Relaxed crystal structures

La4Ni3O9 (Cmc21), relaxed in r2SCAN+U:
{"group": "Cmc2_1", "cell": {"a": 28.268, "b": 5.623, "c": 5.447}, "sites": [["La", "8b", 0.079, 0.7636, 0], ["La", "8b", 0.2, 0.7376, 0.0002], ["Ni", "4a", 0, 0.3066, 0.0415], ["Ni", "8b", 0.1403, 0.2504, 0.9981], ["O", "4a", 0, 0.3629, 0.4073], ["O", "8b", 0.0634, 0.1878, 0.9835], ["O", "8b", 0.1331, 0.4992, 0.2486], ["O", "8b", 0.1464, 0.0033, 0.2515], ["O", "8b", 0.2182, 0.3051, -0.0033]]}

La19Ni11O40 (P1), relaxed in r2SCAN+U:
{"group": "P1", "cell": {"a": 8.789, "b": 8.773, "c": 12.292, "alpha": 89.7, "beta": 90.92, "gamma": 89.82}, "sites": [["La", "1a", 0.558, 0.169, 0.403], ["La", "1a", 0.7662, 0.9651, 0.7971], ["La", "1a", 0.957, 0.7679, 0.2], ["La", "1a", 0.1612, 0.5725, 0.6009], ["La", "1a", 0.6323, 0.6183, 0.9895], ["La", "1a", 0.8418, 0.4371, 0.3951], ["La", "1a", 0.0444, 0.2428, 0.7987], ["La", "1a", 0.2397, 0.034, 0.193], ["La", "1a", 0.4464, 0.8333, 0.5969], ["La", "1a", 0.667, 0.0577, 0.0905], ["La", "1a", 0.8716, 0.8613, 0.4943], ["La", "1a", 0.0804, 0.6573, 0.894], ["La", "1a", 0.2622, 0.4639, 0.3017], ["La", "1a", 0.4715, 0.2654, 0.7018], ["La", "1a", 0.9396, 0.3413, 0.0966], ["La", "1a", 0.1308, 0.1464, 0.5006], ["La", "1a", 0.3326, 0.9581, 0.9011], ["La", "1a", 0.5323, 0.7467, 0.2969], ["La", "1a", 0.7381, 0.544, 0.6957], ["Ni", "1a", 0.3261, 0.3561, 0.0678], ["Ni", "1a", -0.0093, -0.0085, -0.0012], ["Ni", "1a", 0.204, 0.806, 0.3961], ["Ni", "1a", 0.4033, 0.6032, 0.7968], ["Ni", "1a", 0.6007, 0.3985, 0.1954], ["Ni", "1a", 0.8007, 0.2031, 0.5967], ["Ni", "1a", 0.3026, 0.6981, 0.0952], ["Ni", "1a", 0.5015, 0.5025, 0.4949], ["Ni", "1a", 0.7019, 0.2984, 0.8977], ["Ni", "1a", 0.8979, 0.1029, 0.2966], ["Ni", "1a", 0.1057, 0.9073, 0.6979], ["O", "1a", 0.213, 0.1785, 0.0052], ["O", "1a", 0.3981, 0.9604, 0.3851], ["O", "1a", 0.6039, 0.7593, 0.7767], ["O", "1a", 0.7959, 0.5581, 0.1901], ["O", "1a", -0.0086, 0.3668, 0.5814], ["O", "1a", 0.8016, 0.8394, 0.0044], ["O", "1a", 0.0078, 0.6452, 0.4025], ["O", "1a", 0.1961, 0.4584, 0.7855], ["O", "1a", 0.3989, 0.2491, 0.2076], ["O", "1a", 0.6059, 0.0459, 0.6041], ["O", "1a", 0.4607, 0.8947, 0.1157], ["O", "1a", 0.6655, 0.6937, 0.5029], ["O", "1a", 0.8748, 0.4888, 0.9112], ["O", "1a", 0.0534, 0.2991, 0.3054], ["O", "1a", 0.2606, 0.1062, 0.711], ["O", "1a", 0.1523, 0.503, 0.0899], ["O", "1a", 0.3382, 0.311, 0.4828], ["O", "1a", 0.5566, 0.0977, 0.8829], ["O", "1a", 0.7435, 0.905, 0.2892], ["O", "1a", 0.9453, 0.713, 0.6876], ["O", "1a", 0.1393, 0.8406, 0.0511], ["O", "1a", 0.3439, 0.6444, 0.4469], ["O", "1a", 0.5569, 0.4486, 0.8409], ["O", "1a", 0.7301, 0.2411, 0.2487], ["O", "1a", 0.9435, 0.0452, 0.6468], ["O", "1a", 0.866, 0.1628, 0.9475], ["O", "1a", 0.0623, 0.9666, 0.3456], ["O", "1a", 0.2702, 0.7709, 0.7454], ["O", "1a", 0.4566, 0.5414, 0.139], ["O", "1a", 0.6596, 0.3623, 0.5441], ["O", "1a", 0.0482, 0.9451, 0.8501], ["O", "1a", 0.2413, 0.7355, 0.2462], ["O", "1a", 0.4426, 0.54, 0.6448], ["O", "1a", 0.6487, 0.3363, 0.0519], ["O", "1a", 0.8384, 0.1396, 0.4459], ["O", "1a", 0.9547, 0.0622, 0.1472], ["O", "1a", 0.1652, 0.8693, 0.5462], ["O", "1a", 0.3682, 0.6875, 0.9437], ["O", "1a", 0.5605, 0.4643, 0.3405], ["O", "1a", 0.7683, 0.2655, 0.7479]]}

La15Ni9O32 (P1), relaxed in r2SCAN+U:
{"group": "P1", "cell": {"a": 7.788, "b": 7.812, "c": 12.444, "alpha": 89.47, "beta": 89.97, "gamma": 89.31}, "sites": [["La", "1a", 0.494, 0.494, 0.3635], ["La", "1a", 0.2431, 0.7339, 0.8663], ["La", "1a", 0.7452, 0.2373, 0.8669], ["La", "1a", 0.0035, 0.0039, 0.628], ["La", "1a", 0.5045, 0.499, 0.6412], ["La", "1a", 0.2518, 0.7492, 0.1393], ["La", "1a", 0.7455, 0.2516, 0.1421], ["La", "1a", 0.5104, 0.0082, 0.3673], ["La", "1a", 0.0024, 0.4791, 0.3649], ["La", "1a", 0.7493, 0.7528, 0.8664], ["La", "1a", 0.2501, 0.2515, 0.8681], ["La", "1a", 0.4839, 0.9964, 0.6431], ["La", "1a", 0.9881, 0.4967, 0.6418], ["La", "1a", 0.7482, 0.7406, 0.1406], ["La", "1a", 0.2344, 0.225, 0.1448], ["Ni", "1a", 0.0102, 0.8762, 0.3415], ["Ni", "1a", -0.0048, -0.0093, 0.9956], ["Ni", "1a", 0.496, 0.4946, 0.0055], ["Ni", "1a", 0.2477, 0.7482, 0.5008], ["Ni", "1a", 0.7468, 0.2474, 0.5005], ["Ni", "1a", 0.4968, -0.0058, 0.0042], ["Ni", "1a", -0.0037, 0.4906, 0.0048], ["Ni", "1a", 0.7487, 0.7518, 0.4997], ["Ni", "1a", 0.2466, 0.2475, 0.5002], ["O", "1a", 0.034, 0.9867, 0.1968], ["O", "1a", 0.5279, 0.5252, 0.1789], ["O", "1a", 0.2571, 0.77, 0.6784], ["O", "1a", 0.7556, 0.2822, 0.6821], ["O", "1a", 0.9647, 0.9864, 0.8232], ["O", "1a", 0.4631, 0.4808, 0.8267], ["O", "1a", 0.2185, 0.7125, 0.3273], ["O", "1a", 0.7042, 0.2502, 0.3277], ["O", "1a", 0.4735, 0.9748, 0.1826], ["O", "1a", 0.9652, 0.4743, 0.18], ["O", "1a", 0.738, 0.7146, 0.6798], ["O", "1a", 0.2392, 0.2155, 0.6813], ["O", "1a", 0.5242, 0.0129, 0.8286], ["O", "1a", 0.0292, 0.5004, 0.8273], ["O", "1a", 0.7731, 0.7718, 0.3274], ["O", "1a", 0.2712, 0.2889, 0.3272], ["O", "1a", 0.2453, -0.0095, 0.9912], ["O", "1a", 0.7464, 0.4916, 0.9867], ["O", "1a", 0.4977, 0.7441, 0.4941], ["O", "1a", -0.003, 0.2562, 0.5078], ["O", "1a", 0.7478, -0.0058, 0.0193], ["O", "1a", 0.2458, 0.4918, 0.0215], ["O", "1a", -0.0016, 0.7601, 0.4966], ["O", "1a", 0.4959, 0.2528, 0.5129], ["O", "1a", -0.0031, 0.2393, 1.0029], ["O", "1a", 0.4972, 0.7447, 0.9914], ["O", "1a", 0.2595, 0.9984, 0.4912], ["O", "1a", 0.7511, 0.5001, 0.4922], ["O", "1a", -0.0038, 0.7419, 0.006], ["O", "1a", 0.4936, 0.2438, 0.0172], ["O", "1a", 0.2438, 0.4983, 0.5183], ["O", "1a", 0.732, -0.0003, 0.5234]]}

La15Ni9O32 (P1), relaxed in r2SCAN+U:
{"group": "P1", "cell": {"a": 10.246, "b": 11.121, "c": 6.813, "alpha": 89.57, "beta": 76.78, "gamma": 89.88}, "sites": [["La", "1a", 0.682, 0.994, 0.045], ["La", "1a", 0.1876, 0.4965, 0.545], ["La", "1a", 0.6894, 0.4912, 0.0469], ["La", "1a", 0.831, 0.0029, 0.4593], ["La", "1a", 0.311, 0.0055, 0.9385], ["La", "1a", 0.8251, 0.5043, 0.4584], ["La", "1a", 0.3221, 0.5041, 0.9557], ["La", "1a", 0.4331, 0.2549, 0.2983], ["La", "1a", 0.9421, 0.2527, 0.8007], ["La", "1a", 0.4406, 0.7494, 0.2847], ["La", "1a", 0.9364, 0.7584, 0.7994], ["La", "1a", 0.0763, 0.2348, 0.2183], ["La", "1a", 0.5721, 0.2424, 0.7126], ["La", "1a", 0.0726, 0.7474, 0.2091], ["La", "1a", 0.57, 0.7432, 0.7104], ["Ni", "1a", 0.237, 0.9503, 0.4426], ["Ni", "1a", 0.9989, -0.0025, 0.9823], ["Ni", "1a", 0.5028, 0.0007, 0.5019], ["Ni", "1a", 0.0059, 0.4995, 0.0043], ["Ni", "1a", 0.5066, 0.499, 0.5032], ["Ni", "1a", 0.254, 0.2489, 0.7497], ["Ni", "1a", 0.7562, 0.247, 0.258], ["Ni", "1a", 0.2529, 0.7524, 0.7425], ["Ni", "1a", 0.7543, 0.7502, 0.2546], ["O", "1a", 0.108, 0.0158, 0.2913], ["O", "1a", 0.5831, 0.0182, 0.7693], ["O", "1a", 0.0931, 0.5282, 0.2679], ["O", "1a", 0.5962, 0.5226, 0.7678], ["O", "1a", 0.8856, 0.9742, 0.7675], ["O", "1a", 0.4125, 0.9715, 0.2295], ["O", "1a", 0.9142, 0.474, 0.7404], ["O", "1a", 0.4174, 0.4799, 0.236], ["O", "1a", 0.3479, 0.2281, 0.0141], ["O", "1a", 0.8467, 0.2225, 0.5209], ["O", "1a", 0.3513, 0.7279, 0.0003], ["O", "1a", 0.8458, 0.729, 0.517], ["O", "1a", 0.1697, 0.2862, 0.4893], ["O", "1a", 0.666, 0.268, 0.9928], ["O", "1a", 0.1773, 0.7747, 0.4751], ["O", "1a", 0.662, 0.7704, 0.9921], ["O", "1a", 0.1234, 0.1294, 0.8825], ["O", "1a", 0.6232, 0.1191, 0.366], ["O", "1a", 0.1259, 0.6242, 0.8537], ["O", "1a", 0.6279, 0.6231, 0.3608], ["O", "1a", 0.8831, 0.8761, 0.1514], ["O", "1a", 0.3738, 0.8845, 0.6181], ["O", "1a", 0.8864, 0.373, 0.1501], ["O", "1a", 0.3864, 0.3746, 0.6475], ["O", "1a", 0.876, 0.1226, 0.1203], ["O", "1a", 0.3804, 0.1264, 0.603], ["O", "1a", 0.8737, 0.6264, 0.1075], ["O", "1a", 0.378, 0.6284, 0.6073], ["O", "1a", 0.1297, 0.8678, 0.9038], ["O", "1a", 0.6292, 0.8761, 0.4015], ["O", "1a", 0.1374, 0.3735, 0.9], ["O", "1a", 0.636, 0.371, 0.3977]]}

La12Ni8O27 (Cm), relaxed in r2SCAN+U:
{"group": "Cm", "cell": {"a": 11.18, "b": 10.986, "c": 10.397, "beta": 105.58}, "sites": [["La", "2a", 0.257, 0, 0], ["La", "2a", 0.7429, 0, -0.0015], ["La", "4b", -0.0002, 0.2673, -0.001], ["La", "2a", 0.3415, 0, 0.3572], ["La", "2a", 0.1611, 0, 0.6418], ["La", "2a", 0.839, 0, 0.3554], ["La", "2a", 0.6621, 0, 0.6418], ["La", "4b", 0.1032, 0.2532, 0.3575], ["La", "4b", 0.9242, 0.2491, 0.6406], ["Ni", "2a", 0.0571, 0, 0.2034], ["Ni", "2a", 0.9557, 0, 0.7965], ["Ni", "2a", 0.5546, 0, 0.1985], ["Ni", "2a", 0.4543, 0, 0.7977], ["Ni", "4b", 0.3056, 0.2492, 0.1923], ["Ni", "4b", 0.209, 0.2492, 0.8056], ["O", "2a", 0.4682, 0, -0.0017], ["O", "4b", 0.29, 0.2267, -0.0011], ["O", "2a", 0.1242, 0, 0.4077], ["O", "2a", 0.9233, 0, 0.5929], ["O", "2a", 0.6436, 0, 0.4108], ["O", "2a", 0.4362, 0, 0.585], ["O", "4b", 0.3325, 0.262, 0.4076], ["O", "4b", 0.1276, 0.2617, 0.5904], ["O", "4b", 0.1679, 0.1201, 0.1744], ["O", "4b", 0.0809, 0.1198, 0.8244], ["O", "4b", 0.9341, 0.119, 0.1894], ["O", "4b", 0.8395, 0.1189, 0.8094], ["O", "4b", 0.6745, 0.1252, 0.1667], ["O", "4b", 0.5905, 0.1255, 0.8315], ["O", "4b", 0.4386, 0.1268, 0.2297], ["O", "4b", 0.3229, 0.1273, 0.766]]}

La16Ni8O33 (P-4), relaxed in r2SCAN+U:
{"group": "P-4", "cell": {"a": 7.789, "c": 12.602}, "sites": [["La", "4h", 0.0064, 0.2478, 0.3869], ["La", "4h", 0.0137, 0.7549, 0.106], ["La", "4h", 0.2452, 0.5021, 0.8893], ["La", "4h", 0.2523, 0.51, 0.6118], ["Ni", "4h", 0.0007, 0.7471, 0.7497], ["Ni", "4h", 0.2493, 0.5019, 0.2477], ["O", "1a", 0, 0, 0], ["O", "2e", 0, 0, 0.2418], ["O", "2f", 0.5, 0.5, 0.2562], ["O", "2g", 0, 0.5, 0.2533], ["O", "2g", 0, 0.5, 0.7273], ["O", "4h", 0.0204, 0.307, 0.918], ["O", "4h", 0.0331, 0.7627, 0.5729], ["O", "4h", 0.2452, 0.2517, 0.2361], ["O", "4h", 0.2478, 0.47, 0.4279], ["O", "4h", 0.2494, 0.2499, 0.7343], ["O", "4h", 0.2546, 0.5345, 0.0761]]}
